Relaxed structures from a DFT study of CCO adsorbed on Ir(111) precovered with 3.9 CO per nm²

They can include metastable forms and reference structures, such as a clean host or a free molecule. Learned potentials proposed many of the starting structures, and made any amorphous part.

A slab (C6Ir96O5), relaxed in rev-vdW-DF2 with the first 64 atoms held:
107
Lattice="10.9144 0 0 -5.4572 9.4522 0 0 0 27.5" pbc="T T F"
Ir 1.364 0.788 6
Ir 4.093 0.788 6
Ir 6.822 0.788 6
Ir 9.55 0.788 6
Ir 0 3.151 6
Ir 2.729 3.151 6
Ir 5.457 3.151 6
Ir 8.186 3.151 6
Ir -1.364 5.514 6
Ir 1.364 5.514 6
Ir 4.093 5.514 6
Ir 6.822 5.514 6
Ir -2.729 7.877 6
Ir 0 7.877 6
Ir 2.729 7.877 6
Ir 5.457 7.877 6
Ir 0 0 8.228
Ir 2.729 0 8.228
Ir 5.457 0 8.228
Ir 8.186 0 8.228
Ir -1.364 2.363 8.228
Ir 1.364 2.363 8.228
Ir 4.093 2.363 8.228
Ir 6.822 2.363 8.228
Ir -2.729 4.726 8.228
Ir 0 4.726 8.228
Ir 2.729 4.726 8.228
Ir 5.457 4.726 8.228
Ir -4.093 7.089 8.228
Ir -1.364 7.089 8.228
Ir 1.364 7.089 8.228
Ir 4.093 7.089 8.228
Ir 0 1.575 10.456
Ir 2.729 1.575 10.456
Ir 5.457 1.575 10.456
Ir 8.186 1.575 10.456
Ir -1.364 3.938 10.456
Ir 1.364 3.938 10.456
Ir 4.093 3.938 10.456
Ir 6.822 3.938 10.456
Ir -2.729 6.301 10.456
Ir 0 6.301 10.456
Ir 2.729 6.301 10.456
Ir 5.457 6.301 10.456
Ir -4.093 8.665 10.456
Ir -1.364 8.665 10.456
Ir 1.364 8.665 10.456
Ir 4.093 8.665 10.456
Ir 1.364 0.788 12.684
Ir 4.093 0.788 12.684
Ir 6.822 0.788 12.684
Ir 9.55 0.788 12.684
Ir 0 3.151 12.684
Ir 2.729 3.151 12.684
Ir 5.457 3.151 12.684
Ir 8.186 3.151 12.684
Ir -1.364 5.514 12.684
Ir 1.364 5.514 12.684
Ir 4.093 5.514 12.684
Ir 6.822 5.514 12.684
Ir -2.729 7.877 12.684
Ir 0 7.877 12.684
Ir 2.729 7.877 12.684
Ir 5.457 7.877 12.684
Ir 0.018 0.006 14.896
Ir 2.746 -0.001 14.909
Ir 5.447 0.006 14.926
Ir 8.186 0.004 14.888
Ir 4.099 2.349 14.911
Ir -1.349 2.381 14.914
Ir 1.371 2.362 14.875
Ir 6.818 2.359 14.905
Ir -2.719 4.719 14.898
Ir -0.008 4.714 14.912
Ir 2.729 4.715 14.903
Ir 5.461 4.73 14.894
Ir -1.362 7.093 14.905
Ir 1.361 7.089 14.891
Ir 4.107 7.081 14.905
Ir 6.82 7.085 14.897
Ir 6.819 3.942 17.049
Ir 8.21 1.547 17.06
Ir 2.758 1.552 17.142
Ir 4.107 3.959 17.052
Ir -2.732 6.3 17.051
Ir 0.031 6.302 17.059
Ir 2.719 6.308 17.063
Ir -4.104 8.637 17.05
Ir 1.408 8.644 17.07
Ir 4.094 8.68 17.065
Ir -0.038 1.533 17.164
Ir 1.386 3.986 17.185
Ir 5.486 1.59 17.287
Ir -1.406 3.957 17.311
Ir 5.452 6.302 17.312
Ir -1.362 8.635 17.29
C 1.369 2.22 18.403
C 5.603 1.741 19.127
C -1.595 4.008 19.147
C -1.439 8.466 19.13
C 1.47 3.362 19.233
C 5.48 6.287 19.157
O 5.675 1.839 20.276
O 1.564 3.859 20.302
O -1.731 4.044 20.294
O 5.501 6.278 20.311
O -1.493 8.36 20.279

A slab (C6Ir96O5), relaxed in rev-vdW-DF2 with the first 64 atoms held:
107
Lattice="10.9144 0 0 -5.4572 9.4522 0 0 0 27.5" pbc="T T F"
Ir 1.364 0.788 6
Ir 4.093 0.788 6
Ir 6.822 0.788 6
Ir 9.55 0.788 6
Ir 0 3.151 6
Ir 2.729 3.151 6
Ir 5.457 3.151 6
Ir 8.186 3.151 6
Ir -1.364 5.514 6
Ir 1.364 5.514 6
Ir 4.093 5.514 6
Ir 6.822 5.514 6
Ir -2.729 7.877 6
Ir 0 7.877 6
Ir 2.729 7.877 6
Ir 5.457 7.877 6
Ir 0 0 8.228
Ir 2.729 0 8.228
Ir 5.457 0 8.228
Ir 8.186 0 8.228
Ir -1.364 2.363 8.228
Ir 1.364 2.363 8.228
Ir 4.093 2.363 8.228
Ir 6.822 2.363 8.228
Ir -2.729 4.726 8.228
Ir 0 4.726 8.228
Ir 2.729 4.726 8.228
Ir 5.457 4.726 8.228
Ir -4.093 7.089 8.228
Ir -1.364 7.089 8.228
Ir 1.364 7.089 8.228
Ir 4.093 7.089 8.228
Ir 0 1.575 10.456
Ir 2.729 1.575 10.456
Ir 5.457 1.575 10.456
Ir 8.186 1.575 10.456
Ir -1.364 3.938 10.456
Ir 1.364 3.938 10.456
Ir 4.093 3.938 10.456
Ir 6.822 3.938 10.456
Ir -2.729 6.301 10.456
Ir 0 6.301 10.456
Ir 2.729 6.301 10.456
Ir 5.457 6.301 10.456
Ir -4.093 8.665 10.456
Ir -1.364 8.665 10.456
Ir 1.364 8.665 10.456
Ir 4.093 8.665 10.456
Ir 1.364 0.788 12.684
Ir 4.093 0.788 12.684
Ir 6.822 0.788 12.684
Ir 9.55 0.788 12.684
Ir 0 3.151 12.684
Ir 2.729 3.151 12.684
Ir 5.457 3.151 12.684
Ir 8.186 3.151 12.684
Ir -1.364 5.514 12.684
Ir 1.364 5.514 12.684
Ir 4.093 5.514 12.684
Ir 6.822 5.514 12.684
Ir -2.729 7.877 12.684
Ir 0 7.877 12.684
Ir 2.729 7.877 12.684
Ir 5.457 7.877 12.684
Ir 8.203 0.002 14.924
Ir 10.909 0 14.915
Ir -1.361 2.361 14.87
Ir 1.361 2.368 14.915
Ir 4.098 2.357 14.887
Ir 6.833 2.371 14.918
Ir 0.007 4.71 14.924
Ir 2.724 4.719 14.901
Ir 5.467 4.72 14.903
Ir 8.185 4.712 14.918
Ir -4.085 7.088 14.887
Ir -1.361 7.095 14.906
Ir 1.365 7.089 14.882
Ir 4.097 7.097 14.901
Ir -2.72 9.447 14.904
Ir -0.003 9.446 14.906
Ir 0.052 1.545 17.128
Ir 2.754 1.567 17.067
Ir 5.452 1.571 17.066
Ir 8.162 1.551 17.125
Ir 4.105 3.924 17.059
Ir -1.355 3.971 17.125
Ir -2.728 6.308 17.066
Ir 0.019 6.299 17.064
Ir 2.725 6.303 17.059
Ir 5.476 6.298 17.059
Ir -4.073 8.647 17.067
Ir 1.376 8.649 17.064
Ir 1.416 3.951 17.32
Ir 6.794 3.954 17.319
Ir 4.108 8.613 17.32
Ir -1.348 8.655 17.317
C -1.349 2.354 18.397
C 1.503 3.991 19.156
C 6.721 3.997 19.155
C 4.117 8.517 19.156
C -1.345 8.653 19.159
C -1.357 2.354 19.738
O 1.547 4.01 20.312
O 6.685 4.018 20.312
O 4.123 8.467 20.312
O -1.341 8.652 20.315
O 9.549 2.354 20.897

A slab (C6Ir96O5), relaxed in rev-vdW-DF2 with the first 64 atoms held:
107
Lattice="10.9144 0 0 -5.4572 9.4522 0 0 0 27.5" pbc="T T F"
Ir 1.364 0.788 6
Ir 4.093 0.788 6
Ir 6.822 0.788 6
Ir 9.55 0.788 6
Ir 0 3.151 6
Ir 2.729 3.151 6
Ir 5.457 3.151 6
Ir 8.186 3.151 6
Ir -1.364 5.514 6
Ir 1.364 5.514 6
Ir 4.093 5.514 6
Ir 6.822 5.514 6
Ir -2.729 7.877 6
Ir 0 7.877 6
Ir 2.729 7.877 6
Ir 5.457 7.877 6
Ir 0 0 8.228
Ir 2.729 0 8.228
Ir 5.457 0 8.228
Ir 8.186 0 8.228
Ir -1.364 2.363 8.228
Ir 1.364 2.363 8.228
Ir 4.093 2.363 8.228
Ir 6.822 2.363 8.228
Ir -2.729 4.726 8.228
Ir 0 4.726 8.228
Ir 2.729 4.726 8.228
Ir 5.457 4.726 8.228
Ir -4.093 7.089 8.228
Ir -1.364 7.089 8.228
Ir 1.364 7.089 8.228
Ir 4.093 7.089 8.228
Ir 0 1.575 10.456
Ir 2.729 1.575 10.456
Ir 5.457 1.575 10.456
Ir 8.186 1.575 10.456
Ir -1.364 3.938 10.456
Ir 1.364 3.938 10.456
Ir 4.093 3.938 10.456
Ir 6.822 3.938 10.456
Ir -2.729 6.301 10.456
Ir 0 6.301 10.456
Ir 2.729 6.301 10.456
Ir 5.457 6.301 10.456
Ir -4.093 8.665 10.456
Ir -1.364 8.665 10.456
Ir 1.364 8.665 10.456
Ir 4.093 8.665 10.456
Ir 1.364 0.788 12.684
Ir 4.093 0.788 12.684
Ir 6.822 0.788 12.684
Ir 9.55 0.788 12.684
Ir 0 3.151 12.684
Ir 2.729 3.151 12.684
Ir 5.457 3.151 12.684
Ir 8.186 3.151 12.684
Ir -1.364 5.514 12.684
Ir 1.364 5.514 12.684
Ir 4.093 5.514 12.684
Ir 6.822 5.514 12.684
Ir -2.729 7.877 12.684
Ir 0 7.877 12.684
Ir 2.729 7.877 12.684
Ir 5.457 7.877 12.684
Ir 0.003 0.005 14.917
Ir 2.738 -0.001 14.893
Ir -1.354 2.354 14.897
Ir 1.367 2.357 14.9
Ir 4.096 2.368 14.914
Ir 6.821 2.362 14.899
Ir -2.731 4.736 14.908
Ir 0.011 4.73 14.882
Ir 2.742 4.729 14.93
Ir 5.446 4.72 14.904
Ir -1.368 7.085 14.925
Ir 1.37 7.088 14.914
Ir 4.091 7.075 14.908
Ir 6.827 7.077 14.909
Ir -0.002 9.447 14.868
Ir 2.729 9.439 14.889
Ir 2.713 1.568 17.053
Ir 5.49 1.579 17.13
Ir 8.211 1.583 17.055
Ir -1.349 3.93 17.062
Ir 1.344 3.932 17.066
Ir 6.841 3.916 17.062
Ir 0.009 6.25 17.062
Ir 5.474 6.304 17.064
Ir -4.076 8.655 17.067
Ir -1.387 8.664 17.135
Ir 1.402 8.666 17.134
Ir 4.098 8.663 17.063
Ir 0.009 1.566 17.314
Ir 4.119 3.914 17.298
Ir -2.717 6.287 17.309
Ir 2.731 6.311 17.306
C 0.009 9.437 18.427
C 4.2 3.737 19.132
C 2.634 6.454 19.14
C 0.019 1.568 19.157
C -2.72 6.278 19.152
C 5.451 0.007 19.767
O 0.026 1.565 20.312
O 4.253 3.604 20.28
O -2.711 6.283 20.308
O 2.557 6.554 20.29
O 5.436 0.026 20.927

A slab (C6Ir96O5), relaxed in rev-vdW-DF2 with the first 64 atoms held:
107
Lattice="10.9144 0 0 -5.4572 9.4522 0 0 0 27.5" pbc="T T F"
Ir 1.364 0.788 6
Ir 4.093 0.788 6
Ir 6.822 0.788 6
Ir 9.55 0.788 6
Ir 0 3.151 6
Ir 2.729 3.151 6
Ir 5.457 3.151 6
Ir 8.186 3.151 6
Ir -1.364 5.514 6
Ir 1.364 5.514 6
Ir 4.093 5.514 6
Ir 6.822 5.514 6
Ir -2.729 7.877 6
Ir 0 7.877 6
Ir 2.729 7.877 6
Ir 5.457 7.877 6
Ir 0 0 8.228
Ir 2.729 0 8.228
Ir 5.457 0 8.228
Ir 8.186 0 8.228
Ir -1.364 2.363 8.228
Ir 1.364 2.363 8.228
Ir 4.093 2.363 8.228
Ir 6.822 2.363 8.228
Ir -2.729 4.726 8.228
Ir 0 4.726 8.228
Ir 2.729 4.726 8.228
Ir 5.457 4.726 8.228
Ir -4.093 7.089 8.228
Ir -1.364 7.089 8.228
Ir 1.364 7.089 8.228
Ir 4.093 7.089 8.228
Ir 0 1.575 10.456
Ir 2.729 1.575 10.456
Ir 5.457 1.575 10.456
Ir 8.186 1.575 10.456
Ir -1.364 3.938 10.456
Ir 1.364 3.938 10.456
Ir 4.093 3.938 10.456
Ir 6.822 3.938 10.456
Ir -2.729 6.301 10.456
Ir 0 6.301 10.456
Ir 2.729 6.301 10.456
Ir 5.457 6.301 10.456
Ir -4.093 8.665 10.456
Ir -1.364 8.665 10.456
Ir 1.364 8.665 10.456
Ir 4.093 8.665 10.456
Ir 1.364 0.788 12.684
Ir 4.093 0.788 12.684
Ir 6.822 0.788 12.684
Ir 9.55 0.788 12.684
Ir 0 3.151 12.684
Ir 2.729 3.151 12.684
Ir 5.457 3.151 12.684
Ir 8.186 3.151 12.684
Ir -1.364 5.514 12.684
Ir 1.364 5.514 12.684
Ir 4.093 5.514 12.684
Ir 6.822 5.514 12.684
Ir -2.729 7.877 12.684
Ir 0 7.877 12.684
Ir 2.729 7.877 12.684
Ir 5.457 7.877 12.684
Ir 0.006 0.005 14.896
Ir 2.739 0.004 14.886
Ir 5.476 0.01 14.925
Ir -1.357 2.374 14.917
Ir 1.365 2.366 14.874
Ir 4.097 2.358 14.905
Ir 6.818 2.352 14.911
Ir -2.721 4.713 14.897
Ir -0.006 4.715 14.912
Ir 2.725 4.719 14.906
Ir 5.462 4.73 14.893
Ir -1.355 7.09 14.899
Ir 1.37 7.096 14.9
Ir 4.101 7.086 14.907
Ir 6.812 7.079 14.897
Ir 2.72 9.446 14.905
Ir 4.11 3.963 17.047
Ir -4.077 8.637 17.048
Ir 2.763 1.526 17.148
Ir 8.21 1.564 17.066
Ir 6.822 3.941 17.051
Ir -2.713 6.323 17.062
Ir -0.004 6.309 17.061
Ir 2.735 6.285 17.055
Ir -1.38 8.653 17.067
Ir 4.122 8.682 17.065
Ir -0.034 1.536 17.162
Ir 1.381 3.985 17.179
Ir 5.463 1.595 17.298
Ir -1.406 3.962 17.319
Ir 5.464 6.305 17.315
Ir 1.392 8.634 17.302
C 1.376 2.227 18.398
C 5.403 1.764 19.138
C 1.483 8.48 19.14
C 1.469 3.366 19.23
C -1.594 3.998 19.154
C 5.476 6.286 19.159
O 5.356 1.874 20.287
O 1.555 3.867 20.298
O -1.73 4.023 20.301
O 5.484 6.274 20.314
O 1.542 8.381 20.29

A slab (C6Ir96O5), relaxed in rev-vdW-DF2 with the first 64 atoms held:
107
Lattice="10.9144 0 0 -5.4572 9.4522 0 0 0 27.5" pbc="T T F"
Ir 1.364 0.788 6
Ir 4.093 0.788 6
Ir 6.822 0.788 6
Ir 9.55 0.788 6
Ir 0 3.151 6
Ir 2.729 3.151 6
Ir 5.457 3.151 6
Ir 8.186 3.151 6
Ir -1.364 5.514 6
Ir 1.364 5.514 6
Ir 4.093 5.514 6
Ir 6.822 5.514 6
Ir -2.729 7.877 6
Ir 0 7.877 6
Ir 2.729 7.877 6
Ir 5.457 7.877 6
Ir 0 0 8.228
Ir 2.729 0 8.228
Ir 5.457 0 8.228
Ir 8.186 0 8.228
Ir -1.364 2.363 8.228
Ir 1.364 2.363 8.228
Ir 4.093 2.363 8.228
Ir 6.822 2.363 8.228
Ir -2.729 4.726 8.228
Ir 0 4.726 8.228
Ir 2.729 4.726 8.228
Ir 5.457 4.726 8.228
Ir -4.093 7.089 8.228
Ir -1.364 7.089 8.228
Ir 1.364 7.089 8.228
Ir 4.093 7.089 8.228
Ir 0 1.575 10.456
Ir 2.729 1.575 10.456
Ir 5.457 1.575 10.456
Ir 8.186 1.575 10.456
Ir -1.364 3.938 10.456
Ir 1.364 3.938 10.456
Ir 4.093 3.938 10.456
Ir 6.822 3.938 10.456
Ir -2.729 6.301 10.456
Ir 0 6.301 10.456
Ir 2.729 6.301 10.456
Ir 5.457 6.301 10.456
Ir -4.093 8.665 10.456
Ir -1.364 8.665 10.456
Ir 1.364 8.665 10.456
Ir 4.093 8.665 10.456
Ir 1.364 0.788 12.684
Ir 4.093 0.788 12.684
Ir 6.822 0.788 12.684
Ir 9.55 0.788 12.684
Ir 0 3.151 12.684
Ir 2.729 3.151 12.684
Ir 5.457 3.151 12.684
Ir 8.186 3.151 12.684
Ir -1.364 5.514 12.684
Ir 1.364 5.514 12.684
Ir 4.093 5.514 12.684
Ir 6.822 5.514 12.684
Ir -2.729 7.877 12.684
Ir 0 7.877 12.684
Ir 2.729 7.877 12.684
Ir 5.457 7.877 12.684
Ir 0.012 0.009 14.897
Ir 2.753 0.007 14.911
Ir 5.452 0.002 14.924
Ir 8.182 0 14.883
Ir 4.094 2.35 14.914
Ir -1.35 2.382 14.914
Ir 1.373 2.367 14.878
Ir 6.821 2.353 14.903
Ir -2.714 4.716 14.896
Ir 0.002 4.719 14.916
Ir 2.722 4.732 14.928
Ir 5.449 4.714 14.879
Ir -4.085 7.096 14.884
Ir -1.348 7.092 14.906
Ir 1.367 7.081 14.903
Ir 4.077 7.082 14.898
Ir 8.21 1.545 17.059
Ir 2.757 1.55 17.137
Ir 4.136 3.96 17.06
Ir 6.807 3.961 17.053
Ir -2.751 6.305 17.052
Ir 0.011 6.3 17.062
Ir 5.481 6.294 17.057
Ir -4.109 8.616 17.055
Ir 1.401 8.666 17.064
Ir 4.111 8.679 17.058
Ir -0.042 1.526 17.162
Ir 1.379 3.971 17.175
Ir 5.489 1.595 17.294
Ir -1.411 3.957 17.305
Ir 2.753 6.32 17.313
Ir -1.366 8.634 17.293
C 1.366 2.206 18.398
C 5.595 1.733 19.134
C -1.603 4.018 19.141
C -1.421 8.457 19.134
C 1.441 3.337 19.236
C 2.823 6.471 19.153
O 5.659 1.823 20.283
O 1.502 3.825 20.312
O -1.744 4.061 20.287
O 2.884 6.59 20.299
O -1.457 8.343 20.282
